Relaxed structures: amorphous SiO2/HfO2 with an oxide layer of 75% Ta and 25% Po

Each slab has the added oxide between SiO2 below and HfO2 above. Learned potentials melted, quenched and relaxed it. DFT then relaxed only its middle, for up to 12 steps.

A slab (Hf24O115Po2Si24Ta6), relaxed in r2SCAN:
171
Lattice="10.5 0 0 0 10.5 0 0 0 30" pbc="T T F"
O 8.751 1.072 5.359
O 0.899 1.515 5.475
O 9.747 3.645 5.566
O 7.981 8.925 5.636
O 6.188 0.344 5.836
O 9.071 6.394 5.843
O 3.649 1.097 5.89
Si 9.928 2.061 5.946
Si 7.746 10.481 6.076
O 7.373 4.471 6.215
Si 8.949 4.845 6.348
Si 2.13 1.106 6.474
Si 8.864 7.868 6.518
O 10.311 8.581 6.597
Si 5.07 1.144 6.689
O 5.533 2.681 6.855
O 1.906 10.106 7.05
Si 6.373 3.944 7.365
O 9.815 1.931 7.575
O 2.064 2.247 7.607
O 8.029 0.079 7.681
O 5.334 5.141 7.706
Si 0.784 9.171 7.734
O 9.45 4.824 7.905
O 8.181 7.773 8.002
O 4.922 0.519 8.189
O 1.421 7.861 8.419
Si 9.256 0.728 8.514
O 7.304 3.575 8.659
O 10.433 10.126 8.746
O 3.167 4.187 8.856
Si 4.35 5.271 8.975
Si 2.384 2.801 9.07
O 3.718 6.763 9.054
Si 8.46 4.603 9.207
O 3.259 9.428 9.232
Si 2.702 7.942 9.384
Si 4.053 0.285 9.508
Si 7.849 7.527 9.564
O 7.666 5.933 9.659
O 1.006 3.163 9.753
O 3.16 1.599 9.865
O 8.754 0.965 10.1
O 6.515 8.325 10.055
O 5.159 4.934 10.323
O 9.316 4.163 10.504
O 9.072 7.948 10.545
O 4.985 10.488 10.767
Si 0.374 4.026 10.94
O 2.21 7.843 10.882
O 1.089 5.462 11.172
Si 5.908 9.255 11.258
Si 8.489 0.471 11.665
Si 5.096 4.467 11.864
Si 1.584 6.814 11.93
O 7.127 10.098 11.912
O 3.605 3.771 12.05
Si 9.438 8.235 12.109
O 0.581 3.051 12.22
O 4.979 8.34 12.223
O 9.581 9.869 12.211
O 6.213 3.428 12.312
O 0.365 7.638 12.559
O 8.399 1.725 12.75
O 5.242 5.799 12.781
O 2.804 6.648 12.977
Si 4.384 7.112 13.133
O 8.409 7.374 13.061
Po 2.979 2.449 13.44
Po 9.762 2.987 13.904
O 8.143 4.379 13.861
O 4.811 1.797 13.988
O 0.085 5.287 13.964
Hf 6.632 2.665 14.12
Ta 8.797 6.148 14.528
O 2.639 3.952 14.726
O 4.496 7.533 14.667
O 0.791 1.747 14.956
O 5.833 4.001 15.329
O 8.346 2.174 15.415
O 9.678 7.765 15.366
O 2.991 0.742 15.601
Hf 1.351 5.247 15.562
O 7.326 6.135 15.648
O 2.156 6.981 15.966
Si 1.454 0.926 16.156
O 6.197 1.419 16.218
O 9.785 5.242 16.244
O 8.121 10.031 16.232
O 0.851 9.939 16.281
O 5.02 9.264 16.431
Ta 3.834 7.639 16.506
Ta 4.615 0.53 16.578
Ta 9.687 9.103 16.629
Ta 6.182 4.991 16.86
O 4.724 6.127 17.132
Ta 8.02 1.302 17.173
O 1.51 4.327 17.331
O 1.534 1.686 17.589
O 9.569 0.592 18.029
O 8.362 3.051 17.958
O 5.927 3.606 18.069
Hf 9.334 4.849 18.125
O 3.251 8.422 18.125
O 7.515 5.778 18.186
O 9.655 8.1 18.156
O 4.067 0.799 18.277
Si 1.659 3.113 18.37
O 6.951 0.899 18.843
O 3.051 3.113 19.227
O 0.228 3.185 19.233
O 10.493 5.933 19.391
O 3.319 6.075 19.38
O 6.826 8.28 19.439
O 0.927 9.757 19.68
Hf 6.955 3.017 19.827
Hf 3.469 7.968 20.046
Hf 10.297 0.831 20.077
Hf 10.311 8.141 20.052
Hf 3.575 1.03 20.237
O 8.364 4.516 20.2
Hf 6.967 6.346 20.214
Hf 6.882 9.953 20.314
O 5.749 4.588 20.423
O 4.61 9.777 20.387
Hf 3.671 4.661 20.536
O 8.945 9.767 20.471
O 1.666 1.535 20.829
O 5.211 2.034 20.797
O 8.615 1.969 20.809
Hf 10.465 4.575 20.839
O 5.134 7.109 20.909
O 8.7 7.126 20.928
O 1.662 7.566 20.885
O 1.795 4.354 21.206
O 3.432 0.613 22.463
O 6.936 0.612 22.463
O 10.431 0.618 22.465
O 3.43 5.861 22.468
O 6.931 5.863 22.465
O 10.438 5.869 22.47
O 3.433 3.139 22.66
O 6.935 3.139 22.659
O 10.433 3.146 22.656
O 3.433 8.388 22.662
O 6.935 8.389 22.66
O 10.435 8.395 22.659
Hf 1.681 2.028 22.945
Hf 5.183 2.026 22.947
Hf 8.685 2.027 22.949
Hf 8.685 7.278 22.95
Hf 1.683 7.276 22.954
Hf 5.183 7.275 22.951
Hf 6.934 4.61 24.049
Hf 3.434 9.862 24.047
Hf 6.935 9.862 24.048
Hf 10.434 9.864 24.049
Hf 3.433 4.611 24.051
Hf 10.434 4.612 24.051
O 1.682 0.657 24.418
O 5.183 0.654 24.42
O 8.682 0.655 24.424
O 1.684 5.905 24.43
O 5.182 5.904 24.423
O 8.681 5.904 24.421
O 1.681 3.462 24.475
O 5.184 3.462 24.473
O 8.685 3.463 24.477
O 1.684 8.716 24.478
O 5.184 8.713 24.474
O 8.685 8.713 24.476

A slab (Hf24O115Po2Si24Ta6), relaxed in r2SCAN:
171
Lattice="10.5 0 0 0 10.5 0 0 0 30" pbc="T T F"
O 8.5 3.417 5.037
O 6.526 1.433 5.555
Si 7.221 2.867 5.957
O 3.839 0.305 6.125
O 5.876 3.805 6.169
Si 9.366 3.855 6.426
Si 5.399 0.698 6.521
O 0.466 3.497 6.646
O 9.153 5.465 6.579
O 6.089 9.77 6.789
O 1.533 9.385 6.976
Si 2.679 0.043 7.273
O 8.234 2.994 7.309
O 3.312 3.668 7.27
O 7.688 7.738 7.367
O 1.906 1.447 7.505
Si 4.943 3.433 7.48
Si 1.785 3.06 7.572
O 5.182 1.82 7.712
Si 8.811 6.591 7.7
O 10.291 7.312 7.892
Si 6.584 8.789 7.957
Si 1.046 8.331 8.155
O 2.461 7.602 8.598
O 5.242 8.067 8.579
O 3.459 9.999 8.619
O 5.672 4.279 8.66
O 8.081 5.749 8.897
O 7.314 9.8 9.005
O 1.367 3.552 9.068
Si 3.756 8.474 9.15
O 0.505 9.265 9.369
Si 6.865 4.877 9.629
O 7.441 3.616 10.493
Si 7.67 10.12 10.549
Si 1.675 3.519 10.6
O 6.165 5.92 10.688
O 8.244 1.125 10.802
O 3.215 4.046 10.793
O 3.921 8.745 10.754
Si 10.461 8.815 10.849
O 8.848 9.047 10.957
O 0.454 7.265 11.098
O 0.623 4.607 11.179
O 1.577 2.077 11.326
O 6.254 9.957 11.332
O 3.91 0.872 11.577
Si 7.919 2.519 11.595
Si 4.66 9.912 11.661
Si 0.924 5.979 11.964
O 0.662 9.695 11.992
Si 3.472 4.489 12.34
Si 6.118 5.925 12.32
Si 2.718 1.62 12.414
O 2.502 5.841 12.422
O 9.105 3.171 12.52
O 6.823 2.115 12.746
O 4.971 4.839 12.757
O 7.573 5.563 12.856
O 3.128 3.07 13.139
O 5.664 7.276 13.076
O 4.504 9.556 13.217
O 0.038 5.949 13.331
O 2.114 0.605 13.53
Si 1.1 9.831 13.539
Hf 8.969 4.624 13.824
O 1.692 8.361 14.031
Si 7.038 1.988 14.357
Ta 5.238 8.415 14.543
O 10.349 10.09 14.495
O 8.263 1.026 14.777
O 5.64 1.483 14.94
O 7.338 3.527 14.913
O 2.124 5.235 14.968
Ta 1.119 6.849 15.073
O 6.962 8.576 15.299
O 10.142 4.098 15.394
O 9.798 7.183 15.501
Si 9.487 0.354 15.633
O 4.157 7.389 15.612
O 4.285 9.9 15.746
O 7.414 5.878 15.848
Si 4.638 0.976 16.12
O 3.365 2.037 16.063
O 10.488 1.475 16.304
Po 3.338 4.072 16.258
O 1.801 7.323 16.7
Po 8.22 7.746 16.7
O 8.982 9.801 16.767
Ta 7.3 4.258 16.868
O 8.367 2.631 17.038
Ta 10.178 3.197 17.037
Ta 3.303 8.588 17.158
O 5.455 4.402 17.328
O 2.213 10.07 17.342
O 1.7 4.015 17.43
O 5.373 0.966 17.526
O 9.021 4.953 17.55
O 4.966 8.664 18.054
O 2.674 8.267 18.992
O 10.482 0.784 19.143
O 10.43 3.419 19.055
O 7.186 3.661 19.092
O 3.639 5.923 19.053
O 7.121 6.127 19.082
O 7.448 8.883 19.08
Hf 5.634 10.281 19.146
O 7.463 0.857 19.151
O 10.412 8.812 19.241
O 3.66 3.411 19.293
O 0.224 5.951 19.318
Hf 1.739 10.11 19.382
O 3.658 0.332 19.513
Hf 1.956 4.842 19.512
Hf 5.351 4.833 19.485
Hf 8.886 5.023 19.605
Ta 8.936 10.174 19.655
Hf 3.633 7.493 20.631
Hf 7.055 7.551 20.636
Hf 3.692 2.016 20.714
Hf 0.13 2.226 20.723
Hf 7.201 2.293 20.669
Hf 0.25 7.46 20.717
O 5.555 1.144 20.795
O 1.809 1.141 20.861
O 5.357 6.357 20.879
O 5.37 8.896 20.944
O 2.003 6.333 21
O 8.864 6.529 20.95
O 8.925 1.086 21.078
O 5.486 3.643 21.137
O 1.735 3.663 21.121
O 8.889 3.674 21.154
O 1.837 8.923 21.166
O 8.806 9.026 21.193
O 0.127 2.526 22.805
O 3.625 2.518 22.807
O 7.121 2.522 22.81
O 0.125 7.775 22.806
O 3.626 7.77 22.798
O 7.126 7.774 22.802
O 3.625 5.044 22.994
O 7.127 5.049 22.997
O 0.124 5.053 23.003
O 0.127 10.302 22.992
O 3.627 10.297 23
O 7.128 10.301 22.995
Hf 1.873 3.934 23.289
Hf 5.376 3.929 23.288
Hf 8.877 3.936 23.291
Hf 1.876 9.184 23.284
Hf 5.377 9.183 23.284
Hf 8.877 9.185 23.285
Hf 0.128 1.269 24.387
Hf 3.626 1.267 24.391
Hf 7.127 1.267 24.39
Hf 0.127 6.523 24.391
Hf 3.627 6.517 24.382
Hf 7.127 6.52 24.385
O 1.875 0.119 24.813
O 5.379 0.12 24.812
O 8.877 0.119 24.813
O 1.872 2.561 24.763
O 5.372 2.562 24.767
O 8.878 2.561 24.761
O 1.878 5.372 24.814
O 5.376 5.371 24.808
O 8.874 5.372 24.819
O 1.878 7.813 24.757
O 5.375 7.812 24.756
O 8.876 7.814 24.759

A slab (Hf24O115Po2Si24Ta6), relaxed in r2SCAN:
171
Lattice="10.5 0 0 0 10.5 0 0 0 30" pbc="T T F"
O 1.021 2.878 5.427
O 8.848 3.365 5.407
O 9.662 0.844 5.558
O 3.728 3.622 5.593
O 1.872 5.429 5.614
O 8.555 5.945 5.637
O 8.934 8.699 5.554
O 5.6 1.878 5.895
Si 10.038 2.383 5.947
O 6.349 4.383 5.889
Si 2.183 3.877 6.022
Si 7.954 4.515 6.153
O 3.03 7.819 6.241
Si 5.149 3.364 6.341
Si 8.817 10.15 6.289
Si 9.135 7.288 6.356
O 4.617 9.996 6.41
O 7.244 10.468 6.406
O 0.26 7.228 6.534
Si 1.817 6.752 6.569
Si 5.798 0.552 6.786
Si 4.233 8.568 7.076
O 5.679 7.827 7.271
O 10.024 2.492 7.575
O 2.139 3.711 7.643
O 8.223 7.359 7.715
O 8.171 4.303 7.769
O 9.385 9.998 7.79
O 4.959 3.397 7.968
O 2.187 6.271 8.081
O 5.723 0.973 8.368
Si 6.803 7.678 8.44
Si 9.48 3.697 8.517
O 0.044 4.913 8.619
O 3.749 8.803 8.59
O 1.15 9.013 8.588
Si 1.66 4.864 8.676
Si 10.202 9.527 9.072
Si 5.296 2.335 9.165
O 6.268 6.508 9.444
Si 2.454 8.815 9.512
O 7.074 8.945 9.48
O 9.306 3.154 10.011
O 9.511 8.337 9.971
O 10.341 0.286 10.077
O 6.513 2.921 10.074
O 4.083 2.083 10.232
O 2.176 4.603 10.16
O 2.331 7.494 10.433
O 2.592 10.04 10.539
Si 8.108 8.672 10.747
Si 6.097 6.559 11.066
Si 9.508 3.207 11.618
Si 6.526 3.516 11.596
O 6.09 5.064 11.62
O 4.683 7.166 11.569
O 7.352 7.5 11.595
Si 10.014 0.242 11.668
Si 1.861 4.494 11.747
Si 3.089 7.247 11.839
O 8.584 9.881 11.768
Si 3.915 2.183 11.873
O 0.265 4.2 11.984
Si 2.409 10.055 12.149
O 9.833 1.739 12.19
O 8.029 3.533 12.204
O 2.789 3.285 12.259
O 5.405 2.634 12.406
O 2.363 5.906 12.435
O 3.375 0.797 12.548
O 0.808 10.16 12.464
O 2.865 8.592 12.753
Po 6.881 9.976 14.502
O 7.673 1.344 15.028
O 8.599 8.931 15.005
O 4.902 0.707 15.085
O 3.447 5.165 15.251
O 8.555 4.172 15.425
O 5.842 8.646 15.53
O 5.717 4.014 15.603
Po 1.954 6.691 15.605
Ta 7.139 2.896 16.012
O 0.653 5.267 16.072
O 2.299 1.098 16.364
O 0.672 8.11 16.358
Ta 4.256 1.14 16.728
O 10.127 10.468 16.675
Ta 4.443 4.906 16.79
Ta 9.379 8.593 16.777
O 10.48 2.932 16.913
Ta 9.498 4.812 16.94
O 8.958 6.641 16.942
O 6.014 1.862 17.141
O 5.636 6.364 17.134
Ta 0.67 1.309 17.331
O 3.694 3.122 17.348
O 2.996 6.442 17.336
O 7.651 9.491 17.364
Hf 5.812 8.316 17.526
O 4.304 9.899 17.524
O 7.845 3.627 17.673
O 9.742 8.667 18.813
O 1.853 1.184 18.951
O 9.813 1.307 19.047
O 9.688 4.556 18.965
O 4.457 4.831 19.052
O 1.899 4.759 19.236
O 4.445 8.115 19.221
O 6.978 8.202 19.209
O 1.904 8.274 19.175
O 7.255 1.161 19.331
O 4.328 1.281 19.255
Hf 8.418 2.842 19.464
Hf 3.093 3.074 19.474
Hf 2.951 6.529 19.486
Hf 3.136 9.899 19.507
Hf 8.14 9.852 19.473
O 6.784 3.192 20.611
Hf 0.32 8.22 20.613
Hf 5.721 1.238 20.715
Hf 0.349 4.854 20.672
Hf 0.488 1.209 20.753
O 1.553 2.918 20.843
Hf 5.615 4.832 20.796
Hf 5.77 8.065 20.815
O 6.766 6.343 20.943
O 1.55 6.543 20.931
O 1.569 10.021 20.891
O 6.743 9.926 21.013
O 9.632 6.533 21.125
O 9.49 9.973 21.108
O 4.263 3.047 21.155
O 9.518 2.992 21.16
O 4.199 6.465 21.182
O 4.252 9.99 21.152
O 0.14 1.247 22.82
O 5.393 1.25 22.84
O 0.14 4.742 22.824
O 5.391 4.749 22.839
O 0.141 8.248 22.822
O 5.393 8.244 22.838
O 2.865 1.246 23.027
O 8.112 1.244 23.023
O 2.866 4.743 23.029
O 8.111 4.745 23.017
O 2.867 8.248 23.029
O 8.112 8.243 23.014
Hf 3.983 2.994 23.325
Hf 9.229 2.995 23.302
Hf 3.984 6.496 23.322
Hf 9.231 6.494 23.302
Hf 3.981 9.997 23.321
Hf 9.229 9.994 23.301
Hf 1.388 1.244 24.41
Hf 6.648 1.242 24.421
Hf 1.392 4.742 24.412
Hf 6.648 4.744 24.418
Hf 1.392 8.245 24.409
Hf 6.65 8.242 24.417
O 0.098 2.994 24.777
O 2.54 2.992 24.846
O 5.354 2.998 24.798
O 7.796 2.995 24.835
O 0.099 6.495 24.776
O 2.539 6.494 24.839
O 5.352 6.496 24.798
O 7.797 6.494 24.833
O 0.096 10 24.775
O 2.538 9.995 24.842
O 5.352 9.997 24.793
O 7.796 9.988 24.835

A slab (Hf24O115Po2Si24Ta6), relaxed in r2SCAN:
171
Lattice="10.5 0 0 0 10.5 0 0 0 30" pbc="T T F"
O 0.058 4.29 5.302
O 0.013 8.662 5.294
O 9.067 2.102 5.411
O 8.322 10.027 5.373
O 1.52 6.485 5.545
O 8.272 7.332 5.568
O 2.578 8.879 5.634
O 6.614 1.457 5.692
O 2.605 4.09 5.667
O 8.034 4.657 5.764
Si 9.034 8.709 5.944
Si 8.101 0.973 6.047
Si 9.26 3.594 5.971
Si 1.323 4.971 6.042
Si 1.286 8.006 6.022
O 4.821 10.1 6.057
O 4.25 2.17 6.151
O 4.728 7.453 6.188
Si 5.319 1.043 6.547
O 4.949 4.838 6.49
Si 3.943 8.838 6.484
Si 3.852 3.66 6.58
Si 8.076 6.075 6.571
Si 5.199 6.271 7.194
O 6.773 6.34 7.455
O 9.481 3.463 7.588
O 1.049 8.034 7.635
O 9.126 8.83 7.568
O 8.233 0.871 7.67
O 1.112 4.947 7.67
O 9.29 6.03 7.653
O 5.707 0.946 8.137
O 3.523 3.583 8.14
O 3.565 8.89 8.063
Si 10.117 4.784 8.292
O 4.507 6.543 8.642
Si 10.39 8.672 8.571
Si 7.152 0.854 8.889
O 1.491 1.993 8.916
O 0.334 10.108 9.192
Si 3.907 7.885 9.298
Si 2.649 3.119 9.448
O 7.241 9.94 9.631
O 10.056 7.639 9.754
Si 0.58 1.039 9.878
O 9.98 4.71 9.858
O 7.176 2.014 10.012
O 9.699 1.835 10.119
O 2.201 4.542 10.123
O 2.648 7.297 10.124
O 4.991 8.607 10.258
O 7.46 7.552 10.469
Si 6.531 8.88 10.643
O 3.332 2.329 10.783
Si 2.708 5.872 10.945
Si 8.421 2.162 11.026
Si 9.003 7.554 10.967
O 4.291 5.599 11.29
O 1.258 0.912 11.356
Si 9.575 4.714 11.405
O 8.296 3.694 11.603
O 9.229 6.209 11.836
O 9.298 8.83 11.898
Si 2.53 1.637 12.064
O 6.685 9.471 12.134
O 0.222 4.019 12.238
O 8.453 1.193 12.311
O 1.876 6.105 12.292
Po 5.152 4.807 12.941
O 3.275 0.525 12.985
O 6.47 6.31 13.071
Ta 8.346 9.942 13.128
O 2.182 2.796 13.179
O 2.649 8.483 13.559
Si 0.842 3.597 13.662
O 3.897 5.611 14.184
Hf 2.175 6.655 14.184
Si 3.072 9.898 14.159
O 7.765 8.248 14.274
O 9.921 9.958 14.286
O 7.15 0.235 14.439
O 10.261 2.629 14.401
O 8.951 5.005 14.515
O 1.082 4.885 14.643
Po 8.23 3.079 14.658
Ta 7.348 6.304 14.855
O 4.502 9.743 14.939
O 6.506 4.553 14.959
O 0.474 7.546 15.308
Ta 6.274 9.212 15.269
O 1.968 10.263 15.348
Ta 0.339 9.313 15.795
O 6.1 7.304 15.915
O 2.947 7.019 16.184
Hf 10.283 4.896 16.46
O 8.53 6.459 16.507
O 8.72 3.337 16.561
O 6.817 9.876 16.832
O 9.413 9.869 16.923
O 1.216 3.639 16.952
O 0.816 6.006 17.942
Ta 2.499 6.904 17.916
O 1.425 8.738 17.863
O 6.888 1.494 18.087
O 6.626 4.732 18.202
Hf 7.722 6.507 18.326
Ta 8.059 10.379 18.282
O 1.829 1.235 18.436
O 4.37 2.755 18.411
O 9.224 4.793 18.36
O 3.462 5.269 18.389
Hf 2.394 3.293 18.451
O 4.84 10.099 18.515
O 9.217 1.599 18.638
Hf 7.945 3.212 18.693
O 7.342 8.491 18.706
Hf 2.842 10.014 18.81
O 3.64 8.024 19.084
O 9.615 9.872 19.416
Hf 5.341 1.389 19.489
O 9.303 6.967 19.516
Hf 5.093 4.706 19.606
O 0.783 3.298 19.7
O 5.9 6.622 19.68
Hf 0.25 1.184 19.845
Hf 5.579 8.614 19.881
Hf 10.342 5.171 20.076
O 6.317 3.082 20.222
Hf 0.11 8.336 20.157
O 6.885 10.445 20.204
O 3.679 0.661 20.43
O 1.417 6.768 20.45
O 1.503 9.871 20.392
O 3.412 3.91 20.54
O 8.698 3.776 20.578
O 9.4 1.002 21.449
O 1.389 1.544 21.644
O 4.398 8.941 21.602
O 1.084 4.761 21.825
O 9.379 5.849 21.818
O 5.962 5.063 21.934
O 9.551 8.68 21.873
O 6.867 8.437 22.015
Hf 2.47 3.232 22.18
Hf 7.454 3.545 22.2
Hf 2.755 10.387 22.215
Hf 7.896 10.283 22.282
O 6.759 1.623 22.355
Hf 2.362 6.494 22.437
O 1.904 8.463 22.551
O 3.783 1.783 22.706
Hf 8.034 6.966 22.962
Hf 10.453 1.468 23.125
O 9.087 2.963 23.247
O 3.398 4.689 23.186
Hf 10.242 4.776 23.342
Hf 5.242 8.603 23.418
O 7.964 5.039 23.649
O 3.945 7.016 23.644
Hf 0.126 8.747 23.584
O 1.274 0.018 23.736
Hf 5.252 5.276 23.749
Hf 5.369 1.373 23.788
O 1.05 3.156 23.768
O 0.825 6.436 23.828
O 9.276 10.425 23.791
O 4.047 10.165 23.948
O 6.56 10.184 23.908
O 6.33 6.989 24.182
O 5.699 3.324 24.263
O 9.092 7.724 24.355

A slab (Hf24O115Po2Si24Ta6), relaxed in r2SCAN:
171
Lattice="10.5 0 0 0 10.5 0 0 0 30" pbc="T T F"
O 4.976 3.59 5.376
O 7.311 4.863 5.428
O 5.118 6.359 5.436
O 6.064 8.851 5.488
O 5.819 0.955 5.577
O 8.28 0.032 5.709
O 8.697 2.614 5.682
O 0.345 1.408 5.755
O 3.318 1.573 5.854
Si 5.746 4.946 5.892
Si 4.845 2.131 6.128
O 3.46 8.271 6.091
Si 6.719 10.214 6.113
Si 8.514 4.124 6.24
O 9.864 5.05 6.185
Si 5.002 7.804 6.166
Si 9.296 1.217 6.258
Si 1.825 1.175 6.432
O 1.703 10.051 6.438
O 1.164 7.209 6.643
Si 2.095 8.552 6.918
Si 0.31 5.913 7.217
O 5.679 4.941 7.525
O 5.481 2.404 7.638
O 1.847 2.175 7.72
O 7.958 3.794 7.736
O 5.318 7.782 7.766
O 6.62 9.999 7.75
O 9.252 0.925 7.888
O 1.253 4.799 7.95
Si 6.4 3.652 8.209
O 9.771 6.56 8.243
O 2.117 8.838 8.517
Si 1.799 3.466 8.699
Si 5.643 9.071 8.699
O 8.858 8.914 8.917
O 4.357 10.012 9.017
Si 8.805 0.076 9.22
O 3.357 3.989 9.257
Si 9.345 7.464 9.473
Si 2.89 9.744 9.623
O 6.399 3.31 9.783
O 7.511 0.836 9.918
O 2.331 0.7 9.959
O 5.342 5.926 9.993
O 2.69 6.361 10.004
O 1.078 3.087 10.098
O 6.171 8.471 10.09
Si 3.857 5.252 10.189
O 8.062 6.732 10.195
O 0.266 7.525 10.266
O 9.911 0.213 10.414
Si 6.484 6.951 10.596
Si 6.874 2.095 10.786
Si 1.794 7.429 10.804
O 2.661 8.805 10.913
Po 2.284 1.991 11.509
O 8.016 2.823 11.695
O 5.698 1.675 11.8
O 3.851 4.822 11.783
Si 10.159 10.483 11.978
O 6.321 6.899 12.191
O 10.203 8.906 12.306
O 0.895 0.912 12.426
O 1.614 7.042 12.365
O 3.522 0.646 12.895
O 9.008 0.464 13.016
O 9.796 6.24 13.087
Si 0.229 7.589 13.069
Si 8.003 3.359 13.216
O 1.787 3.846 13.356
O 7.348 4.813 13.386
O 9.581 3.415 13.605
Ta 3.535 4.692 13.644
Si 6.558 6.191 13.619
Ta 5.023 1.24 13.71
O 6.468 10.39 13.834
O 4.394 3.086 14.038
O 7.214 2.298 14.202
O 5.13 5.799 14.321
Po 0.207 4.873 14.379
Ta 8.06 0.496 14.581
O 7.26 7.269 14.571
O 0.524 7.97 14.575
O 2.611 5.936 14.738
O 4.692 0.592 15.507
O 8.28 9.423 15.626
Hf 2.089 7.766 15.761
O 9.18 1.466 15.943
Si 7.806 7.905 15.959
O 9.551 4.26 16.219
O 4.085 7.951 16.164
O 2.01 9.684 16.401
O 8.996 6.992 16.526
Hf 4.922 6 16.617
O 6.694 5.189 16.696
O 3.828 4.364 16.787
Hf 3.964 9.929 16.958
O 6.63 7.889 17.09
Ta 9.963 2.599 17.214
O 1.31 2.948 17.214
O 1.533 6.697 17.212
Hf 8.429 5.384 17.544
O 3.002 1.079 17.819
Ta 3.122 3.165 18.146
O 5.066 2.673 18.441
Hf 1.4 0.017 18.547
O 8.819 3.457 18.517
O 4.829 6.362 18.618
O 2.63 8.835 18.617
O 10.181 1.307 18.669
O 4.986 9.444 18.755
O 10.148 5.864 18.914
O 0.022 8.938 18.892
Hf 1.182 7.242 19.038
Hf 6.223 7.892 19.102
O 2.688 4.809 19.191
O 7.547 6.118 19.387
O 7.627 9.049 19.861
O 3.167 2.494 19.961
O 7.08 2.114 20.264
Ta 5.064 2.292 20.277
Hf 8.99 2.243 20.354
Hf 3.919 5.795 20.396
Hf 3.615 9.298 20.444
O 2.036 10.487 20.379
Hf 9.364 9.247 20.532
Hf 9.091 5.732 20.559
O 2.522 7.267 20.569
O 5.107 7.582 20.903
O 4.856 0.472 20.977
O 9.862 3.948 21.002
O 5.068 4.113 21.009
O 10.144 7.416 21.018
O 9.877 0.561 21.052
O 3.704 2.249 22.669
O 8.955 2.245 22.668
O 3.707 5.742 22.664
O 8.954 5.747 22.664
O 3.704 9.258 22.661
O 8.953 9.257 22.66
O 0.98 2.247 22.867
O 6.23 2.244 22.858
O 0.977 5.744 22.861
O 6.228 5.74 22.865
O 0.977 9.248 22.858
O 6.227 9.243 22.861
Hf 5.111 0.494 23.15
Hf 10.364 7.497 23.148
Hf 10.361 0.497 23.152
Hf 5.112 3.99 23.155
Hf 10.363 3.994 23.156
Hf 5.117 7.492 23.151
Hf 2.449 5.744 24.247
Hf 7.7 5.741 24.249
Hf 2.448 9.249 24.245
Hf 7.7 9.246 24.247
Hf 2.448 2.245 24.255
Hf 7.695 2.241 24.25
O 3.737 0.497 24.623
O 8.986 0.493 24.625
O 3.739 3.996 24.627
O 8.987 3.996 24.624
O 3.741 7.498 24.617
O 8.992 7.498 24.617
O 1.296 0.494 24.679
O 6.544 0.494 24.676
O 1.299 3.998 24.682
O 6.547 3.989 24.68
O 1.302 7.497 24.67
O 6.553 7.492 24.676
